Relaxed surfaces of AgCu3Pt4Na4 (C2/m)

Miller indices refer to the conventional cell with roughly a = 8.8 Å, b = 5.4 Å, c = 8.6 Å, beta = 90.2°. A slab's termination, or an adsorbate's site, needn't be the most stable one. Unless it was free, the lattice is the bulk crystal's, which may come from another functional.

A (001) slab with H added as an adsorbate (2 Ag, 6 Cu, 1 H, 8 Na and 8 Pt atoms), relaxed in RPBE with the first 15 atoms held:
25
Lattice="5.2861 0 0 0.316 9.331 0 0 0 23.6874" pbc="T T F"
Ag 5.271 0.007 6.113
Na 2.649 1.699 6.806
Na 5.482 6.153 6.879
Pt 5.311 1.618 8.404
Pt 4.2 8.537 8.398
Cu 1.595 8.558 8.377
Cu 4.059 3.913 8.505
Pt 2.829 6.234 8.539
Pt 1.409 3.912 8.565
Na 2.641 1.577 10.016
Na 5.442 6.265 10.069
Cu 5.223 0.031 10.516
Cu 2.764 4.695 10.671
Na 2.86 7.792 11.118
Na 5.345 3.149 11.172
Pt 1.306 0.815 12.589
Cu 3.929 0.832 12.659
Pt 5.498 7.864 12.709
Pt 2.666 3.112 12.792
Cu 1.415 5.467 12.819
Pt 4.057 5.47 12.856
H 5.069 6.56 13.794
Na 2.82 7.917 14.325
Na 5.312 2.977 14.414
Ag 2.648 4.65 15.144

A (001) slab with H added as an adsorbate (2 Ag, 6 Cu, 1 H, 8 Na and 8 Pt atoms), relaxed in RPBE with the first 15 atoms held:
25
Lattice="5.2861 0 0 0.316 9.331 0 0 0 23.6874" pbc="T T F"
Ag 5.271 0.007 6.113
Na 2.649 1.699 6.806
Na 5.482 6.153 6.879
Pt 5.311 1.618 8.404
Pt 4.2 8.537 8.398
Cu 1.595 8.558 8.377
Cu 4.059 3.913 8.505
Pt 2.829 6.234 8.539
Pt 1.409 3.912 8.565
Na 2.641 1.577 10.016
Na 5.442 6.265 10.069
Cu 5.223 0.031 10.516
Cu 2.764 4.695 10.671
Na 2.86 7.792 11.118
Na 5.345 3.149 11.172
Pt 1.3 0.81 12.64
Cu 3.938 0.807 12.695
Pt 2.698 3.106 12.729
Pt 5.477 7.815 12.654
Cu 1.431 5.496 12.772
Pt 4.103 5.512 12.759
Na 2.809 7.854 14.379
Na 0.123 3.089 14.511
Ag 2.736 4.692 15.039
H 2.212 4.672 16.611

A (001) slab with OH added as an adsorbate (2 Ag, 6 Cu, 1 H, 8 Na, 1 O and 8 Pt atoms), relaxed in RPBE with the first 15 atoms held:
26
Lattice="5.2861 0 0 0.316 9.331 0 0 0 23.6874" pbc="T T F"
Ag 5.271 0.007 6.113
Na 2.649 1.699 6.806
Na 5.482 6.153 6.879
Pt 5.311 1.618 8.404
Pt 4.2 8.537 8.398
Cu 1.595 8.558 8.377
Cu 4.059 3.913 8.505
Pt 2.829 6.234 8.539
Pt 1.409 3.912 8.565
Na 2.641 1.577 10.016
Na 5.442 6.265 10.069
Cu 5.223 0.031 10.516
Cu 2.764 4.695 10.671
Na 2.86 7.792 11.118
Na 5.345 3.149 11.172
Pt 1.295 0.819 12.644
Pt 5.481 7.833 12.637
Cu 3.921 0.806 12.707
Cu 1.44 5.517 12.728
Pt 4.133 5.525 12.686
Pt 2.674 3.118 12.82
Na 5.33 3.075 14.393
Na 2.779 7.911 14.669
Ag 2.707 4.822 14.988
O 2.717 6.426 16.401
H 2.023 6.299 17.066

A (001) slab (2 Ag, 6 Cu, 8 Na and 8 Pt atoms), relaxed in RPBE with the first 15 atoms held:
24
Lattice="5.2861 0 0 0.316 9.331 0 0 0 23.6874" pbc="T T F"
Ag 5.271 0.007 6.113
Na 2.649 1.699 6.806
Na 5.482 6.153 6.879
Pt 5.311 1.618 8.404
Pt 4.2 8.537 8.398
Cu 1.595 8.558 8.377
Cu 4.059 3.913 8.505
Pt 2.829 6.234 8.539
Pt 1.409 3.912 8.565
Na 2.641 1.577 10.016
Na 5.442 6.265 10.069
Cu 5.223 0.031 10.516
Cu 2.764 4.695 10.671
Na 2.86 7.792 11.118
Na 5.345 3.149 11.172
Pt 1.291 0.812 12.62
Pt 5.473 7.822 12.642
Cu 3.927 0.811 12.676
Pt 2.672 3.106 12.784
Cu 1.418 5.498 12.809
Pt 4.097 5.524 12.792
Na 2.819 7.909 14.301
Na 5.332 3.027 14.375
Ag 2.705 4.717 15.066
